Relaxed structures: P21/c SrBiO3(10-1) on F-43m InAs(110)

1 cell of SrBiO3(10-1) on 2 of InAs(110), with [010] along [001]; the film is strained by +1.5% and −0.5% in the plane and −0.3% along its normal. The learned potential PET-MAD placed the film on the substrate, for up to three pairs of terminations. DFT then relaxed up to 6 Å on each side of the interface, with the rest of the substrate held and the rest of the film rigid, and the same atoms of each slab alone.

The interface (22 As, 16 Bi, 22 In, 48 O and 16 Sr atoms), relaxed in r2SCAN+rVV10:
124
Lattice="0 6.0877 0 -8.6093 0 0 0 0 60.48" pbc="T T F"
As -6.452 1.722 7.21
As -2.147 1.722 7.21
In -8.607 0.433 7.943
In -4.302 0.433 7.943
In -6.447 3.034 9.522
In -2.143 3.034 9.522
As -8.6 4.554 9.644
As -4.296 4.554 9.644
As -6.453 1.553 11.737
As -2.148 1.553 11.737
In -8.606 0.021 11.796
In -4.301 0.021 11.796
In -6.457 3.044 13.914
In -2.152 3.044 13.914
As -4.305 4.566 13.914
As 0 4.566 13.914
In -4.305 0 16.066
In 0 0 16.066
As -6.457 1.522 16.066
As -2.152 1.522 16.066
In -6.457 3.044 18.218
In -2.152 3.044 18.218
As -4.305 4.566 18.218
As 0 4.566 18.218
In -4.305 0 20.371
In 0 0 20.371
As -6.457 1.522 20.371
As -2.152 1.522 20.371
In -6.457 3.044 22.523
In -2.152 3.044 22.523
As -4.305 4.566 22.523
As 0 4.566 22.523
In -4.317 0.017 24.658
In 0 0 24.664
As -6.468 1.539 24.706
As -2.153 1.51 24.659
In -2.166 2.977 26.84
As -4.284 4.546 26.774
As -0.043 4.552 26.795
In -6.465 3.102 26.853
In -0.133 0.09 28.841
In -4.174 0.026 28.851
As -6.439 1.469 28.951
As -2.198 1.725 29.127
O -6.389 2.236 30.567
O -4.171 5.22 30.748
O -0.047 5.273 30.693
Bi -0.021 3.15 31.57
Bi -4.106 3.223 31.686
Sr -6.447 6.03 31.896
Sr -2.067 6.078 31.877
O -2.079 3.485 32.379
O -8.221 1.374 33.015
O -4.624 1.282 33.094
O -7.835 4.261 33.167
O -4.734 4.306 33.473
O -2.213 5.866 34.269
Sr -6.444 2.77 34.582
Bi -8.544 0.002 34.699
Bi -4.271 0 34.725
Sr -2.153 3.321 34.871
O -6.313 0.186 35.276
O -3.771 1.691 35.881
O -0.439 1.808 35.935
O -3.873 4.836 36.418
O -0.52 4.704 36.564
O -6.586 3.2 37.066
Sr -2.174 0.217 37.586
Bi -4.318 2.957 37.663
Bi -0.015 2.956 37.663
Sr -6.465 5.695 37.741
O -2.056 2.718 38.258
O -8.116 1.21 38.765
O -4.761 1.074 38.907
O -8.209 4.1 39.393
O -4.803 4.26 39.517
O -2.28 5.747 40.022
Sr -6.482 2.648 40.541
Bi -4.321 6 40.623
Bi -0.017 6 40.622
Sr -2.155 3.262 40.701
O -6.359 0.172 41.225
O -3.841 1.652 41.73
O -0.439 1.808 41.854
O -3.873 4.836 42.337
O -0.52 4.704 42.484
O -6.586 3.2 42.986
Sr -2.174 0.217 43.506
Bi -4.318 2.957 43.582
Bi -0.015 2.956 43.582
Sr -6.465 5.695 43.66
O -2.056 2.718 44.177
O -8.116 1.21 44.684
O -4.761 1.074 44.826
O -8.209 4.1 45.312
O -4.803 4.26 45.436
O -2.28 5.747 45.941
Sr -6.483 2.648 46.46
Bi -4.321 6 46.542
Bi -0.017 6 46.541
Sr -2.155 3.262 46.62
O -6.359 0.172 47.144
O -3.841 1.652 47.649
O -0.439 1.808 47.774
O -3.873 4.836 48.256
O -0.52 4.704 48.403
O -6.592 3.132 48.902
Sr -2.183 0.188 49.466
Bi -4.362 2.959 49.492
Bi -0.032 2.952 49.517
Sr -6.582 5.667 49.558
O -2.088 2.706 50.072
O -4.649 0.904 50.407
O -8.333 1.048 50.559
O -8.174 4.166 51.099
O -4.602 4.323 51.397
O -2.308 5.902 52.216
Bi -4.406 0.195 52.313
Sr -2.204 3.296 52.445
Bi -0.019 0.333 52.572
Sr -6.527 3.285 52.729
O -6.418 5.94 52.897
O -4.279 2.05 53.154
O -0.126 2.244 53.28

The strained slab of P21/c SrBiO3(10-1) alone (16 Bi, 48 O and 16 Sr atoms), relaxed in r2SCAN+rVV10:
80
Lattice="0 6.0877 0 -8.6093 0 0 0 0 35.84" pbc="T T F"
O -4.209 5.299 6.743
O -0.054 5.065 6.864
O -6.527 2.885 7.157
Sr -6.416 0.247 7.296
Bi -4.308 3.381 7.44
Sr -2.117 0.266 7.576
Bi -8.533 3.237 7.731
O -2.023 2.873 7.874
O -8.368 1.281 8.567
O -4.766 1.131 8.938
O -4.596 4.079 9.451
O -8.272 3.949 9.626
O -2.236 5.752 9.933
Sr -6.361 2.609 10.462
Sr -2.163 3.213 10.545
Bi -8.591 5.985 10.545
Bi -4.295 5.988 10.507
O -6.343 0.074 11.123
O -3.793 1.62 11.676
O -0.433 1.81 11.741
O -3.867 4.838 12.223
O -0.514 4.706 12.37
O -6.58 3.202 12.872
Sr -2.168 0.219 13.392
Bi -4.312 2.959 13.469
Bi -0.009 2.958 13.468
Sr -6.46 5.696 13.546
O -2.05 2.72 14.063
O -8.11 1.211 14.57
O -4.755 1.076 14.712
O -8.203 4.101 15.198
O -4.797 4.262 15.322
O -2.275 5.748 15.827
Sr -6.477 2.65 16.346
Bi -4.315 6.002 16.429
Bi -0.011 6.002 16.427
Sr -2.149 3.264 16.506
O -6.354 0.174 17.03
O -3.836 1.654 17.535
O -0.433 1.81 17.66
O -3.867 4.838 18.143
O -0.515 4.706 18.289
O -6.58 3.202 18.791
Sr -2.168 0.219 19.311
Bi -4.312 2.959 19.388
Bi -0.009 2.958 19.388
Sr -6.46 5.696 19.465
O -2.05 2.72 19.983
O -8.11 1.211 20.49
O -4.756 1.076 20.631
O -8.203 4.101 21.117
O -4.797 4.262 21.242
O -2.275 5.748 21.747
Sr -6.477 2.65 22.266
Bi -4.315 6.002 22.348
Bi -0.012 6.002 22.347
Sr -2.149 3.264 22.426
O -6.354 0.174 22.95
O -3.836 1.654 23.455
O -0.433 1.81 23.579
O -3.867 4.838 24.062
O -0.515 4.706 24.208
O -6.586 3.134 24.707
Sr -2.178 0.19 25.272
Bi -4.356 2.961 25.297
Bi -0.026 2.954 25.323
Sr -6.576 5.669 25.363
O -2.082 2.708 25.877
O -4.643 0.906 26.213
O -8.327 1.05 26.365
O -8.168 4.167 26.904
O -4.596 4.325 27.202
O -2.302 5.903 28.021
Bi -4.4 0.197 28.118
Sr -2.198 3.298 28.251
Bi -0.013 0.335 28.378
Sr -6.521 3.287 28.534
O -6.413 5.942 28.702
O -4.273 2.052 28.96
O -0.12 2.245 29.085

The interface (22 As, 16 Bi, 22 In, 48 O and 16 Sr atoms), relaxed in r2SCAN+rVV10:
124
Lattice="0 6.0877 0 -8.6093 0 0 0 0 60.48" pbc="T T F"
As -6.452 1.722 6.982
As -2.147 1.722 6.982
In -8.607 0.433 7.714
In -4.302 0.433 7.714
In -6.447 3.034 9.293
In -2.143 3.034 9.293
As -8.6 4.554 9.415
As -4.296 4.554 9.415
As -6.453 1.553 11.509
As -2.148 1.553 11.509
In -8.606 0.021 11.568
In -4.301 0.021 11.568
In -6.457 3.044 13.685
In -2.152 3.044 13.685
As -4.305 4.566 13.685
As 0 4.566 13.685
In -4.305 0 15.837
In 0 0 15.837
As -6.457 1.522 15.837
As -2.152 1.522 15.837
In -6.457 3.044 17.989
In -2.152 3.044 17.989
As -4.305 4.566 17.989
As 0 4.566 17.989
In -4.305 0 20.142
In 0 0 20.142
As -6.457 1.522 20.142
As -2.152 1.522 20.142
In -6.457 3.044 22.294
In -2.152 3.044 22.294
As -4.305 4.566 22.294
As 0 4.566 22.294
In -4.31 0.037 24.408
In -0.004 0.019 24.41
As -6.463 1.53 24.449
As -2.155 1.552 24.496
As -8.546 4.498 26.486
As -4.368 4.579 26.536
In -2.184 3.157 26.631
In -6.42 2.934 26.683
In -8.506 0.144 28.393
As -2.184 1.447 28.647
In -4.448 6.048 28.675
As -6.445 1.687 28.987
O -1.995 2.075 30.327
O -0.199 5.446 30.289
O -4.286 5.218 30.571
Bi -1.69 4.318 31.34
Bi -6.365 4.386 31.331
Sr -8.541 1.295 31.736
Sr -4.04 1.361 31.761
O -8.464 3.712 32.263
O -6.258 0.047 32.563
O -5.554 3.128 32.848
O -2.22 5.977 32.828
O -2.431 2.788 33.333
O -8.521 1.326 34.186
Sr -4.041 4.389 34.36
Bi -6.317 1.146 34.506
Bi -1.997 1.142 34.545
Sr -8.52 3.901 34.648
O -4.036 0.839 35.036
O -6.773 5.412 35.73
O -1.545 5.498 35.659
O -1.598 2.384 36.213
O -6.855 2.516 36.36
O -4.311 4.02 36.862
Sr -8.508 0.916 37.382
Sr -4.191 1.526 37.536
Bi -6.35 4.264 37.458
Bi -2.043 4.263 37.459
O -8.39 4.502 38.053
O -5.841 6.011 38.56
O -2.487 0.058 38.702
O -5.934 3.121 39.188
O -2.528 2.96 39.312
O -0.006 1.474 39.817
Sr -4.208 4.572 40.336
Bi -6.352 1.22 40.417
Bi -2.046 1.221 40.419
Sr -8.489 3.958 40.496
O -4.085 0.96 41.02
O -1.567 5.568 41.525
O -6.773 5.412 41.65
O -1.598 2.384 42.133
O -6.855 2.516 42.279
O -4.311 4.02 42.781
Sr -8.508 0.916 43.301
Bi -6.35 4.264 43.378
Bi -2.043 4.263 43.378
Sr -4.191 1.526 43.456
O -8.39 4.502 43.973
O -5.841 6.011 44.48
O -2.487 0.058 44.621
O -5.934 3.121 45.108
O -2.528 2.96 45.232
O -0.006 1.474 45.737
Bi -6.352 1.22 46.337
Bi -2.046 1.221 46.338
Sr -4.208 4.572 46.255
Sr -8.489 3.958 46.416
O -4.085 0.96 46.939
O -1.567 5.568 47.445
O -6.773 5.412 47.569
O -1.598 2.384 48.052
O -6.855 2.516 48.198
O -4.302 4.088 48.71
Sr -8.473 0.923 49.222
Bi -6.345 4.254 49.277
Bi -2.026 4.34 49.33
Sr -4.228 1.5 49.394
O -8.403 4.422 49.856
O -6.121 0.092 50.21
O -2.165 0.357 50.26
O -5.862 3.035 50.886
O -8.364 1.352 51.652
O -2.276 3.083 51.848
O -4.24 0.642 52.236
Bi -6.353 0.95 52.203
Bi -2.068 1.043 52.238
Sr -8.247 3.735 52.278
Sr -4.614 4.021 52.722
O -6.652 5.287 53.117
O -6.369 2.485 53.502

The strained slab of P21/c SrBiO3(10-1) alone (16 Bi, 48 O and 16 Sr atoms), relaxed in r2SCAN+rVV10:
80
Lattice="0 6.0877 0 -8.6093 0 0 0 0 38.4" pbc="T T F"
O -1.946 5.374 7.585
O -1.973 2.1 8.026
Sr -3.852 0.582 8.391
Sr -0.229 0.609 8.868
Bi -2.075 3.876 8.918
Bi -6.406 4.032 8.883
O -4.178 4.159 8.999
O -6.305 0.002 9.183
O -0.041 4.241 9.451
O -2.426 6.026 10.264
O -2.307 3.105 10.91
O -6.246 3.359 10.853
O -8.595 1.35 11.283
Sr -4.199 4.534 11.717
Bi -6.407 1.287 11.805
Bi -2.055 1.181 11.865
Sr -8.566 3.958 11.917
O -4.098 1.02 12.395
O -6.776 5.379 13.043
O -1.547 5.587 13.041
O -1.6 2.351 13.525
O -6.857 2.483 13.672
O -4.314 3.987 14.174
Sr -8.511 0.882 14.694
Sr -4.193 1.492 14.848
Bi -6.352 4.231 14.77
Bi -2.046 4.23 14.77
O -8.393 4.469 15.365
O -5.844 5.977 15.872
O -2.489 0.025 16.014
O -5.937 3.087 16.5
O -2.53 2.927 16.624
O -0.008 1.44 17.129
Sr -4.21 4.539 17.648
Bi -6.354 1.187 17.729
Bi -2.048 1.187 17.731
Sr -8.492 3.925 17.808
O -4.087 0.927 18.332
O -1.569 5.535 18.837
O -6.776 5.379 18.962
O -1.6 2.351 19.445
O -6.857 2.483 19.591
O -4.314 3.987 20.093
Sr -8.511 0.882 20.613
Bi -6.352 4.231 20.69
Bi -2.046 4.23 20.69
Sr -4.193 1.492 20.767
O -8.393 4.469 21.285
O -5.844 5.977 21.792
O -2.489 0.025 21.933
O -5.937 3.087 22.419
O -2.53 2.927 22.544
O -0.008 1.44 23.049
Bi -6.354 1.187 23.649
Bi -2.048 1.187 23.65
Sr -4.21 4.539 23.567
Sr -8.492 3.925 23.727
O -4.087 0.927 24.252
O -1.569 5.535 24.757
O -6.776 5.379 24.881
O -1.6 2.351 25.364
O -6.857 2.483 25.51
O -4.304 4.054 26.022
Sr -8.476 0.89 26.534
Bi -6.347 4.221 26.589
Bi -2.028 4.306 26.642
Sr -4.231 1.466 26.706
O -8.405 4.389 27.168
O -6.123 0.059 27.522
O -2.167 0.324 27.572
O -5.864 3.002 28.198
O -8.367 1.319 28.964
O -2.278 3.05 29.16
O -4.242 0.609 29.548
Bi -6.355 0.916 29.515
Bi -2.071 1.01 29.55
Sr -8.25 3.702 29.59
Sr -4.616 3.988 30.034
O -6.654 5.254 30.429
O -6.371 2.451 30.814
